Relaxed crystal structures

CaB2C2 (P4/mbm), relaxed in r2SCAN:
{"group": "P4/mbm", "cell": {"a": 5.341, "c": 3.738}, "sites": [["Ca", "2a", 0, 0, 0], ["B", "4h", 0.361, 0.861, 0.5], ["C", "4h", 0.1596, 0.6596, 0.5]]}

CaB2C6 (F222), relaxed in r2SCAN:
{"group": "F222", "cell": {"a": 5.187, "b": 8.957, "c": 8.921}, "sites": [["Ca", "4c", 0.25, 0.25, 0.25], ["B", "8f", 0, 0.3345, 0], ["C", "8f", 0, 0.1612, 0], ["C", "16k", 0.2416, 0.0803, -0.0016]]}

CaB2C6 (Fmm2), relaxed in r2SCAN:
{"group": "Fmm2", "cell": {"a": 5.172, "b": 8.991, "c": 8.866}, "sites": [["Ca", "4a", 0, 0, 0.25], ["B", "8c", 0, 0.3323, 0.0057], ["C", "8c", 0, 0.1615, -0.001], ["C", "16e", 0.2422, 0.0812, 0.0005]]}

CaB2C4 (Amm2), relaxed in r2SCAN:
{"group": "Amm2", "cell": {"a": 4.391, "b": 7.922, "c": 4.559}, "sites": [["Ca", "2a", 0, 0, 0], ["B", "4e", 0.5, 0.1681, 0.8114], ["C", "2b", 0.5, 0, 0.3157], ["C", "2b", 0.5, 0, 0.6361], ["C", "4e", 0.5, 0.1592, 0.1536]]}

CaB2C4 (C2), relaxed in r2SCAN:
{"group": "C2", "cell": {"a": 7.898, "b": 4.568, "c": 5.021, "beta": 119.15}, "sites": [["Ca", "2b", 0, 0.5, 0.5], ["B", "4c", 0.1656, 0.8517, -0.0008], ["C", "2a", 0, 0.3494, 0], ["C", "2a", 0, 0.6695, 0], ["C", "4c", 0.1623, 0.1907, 0.0062]]}
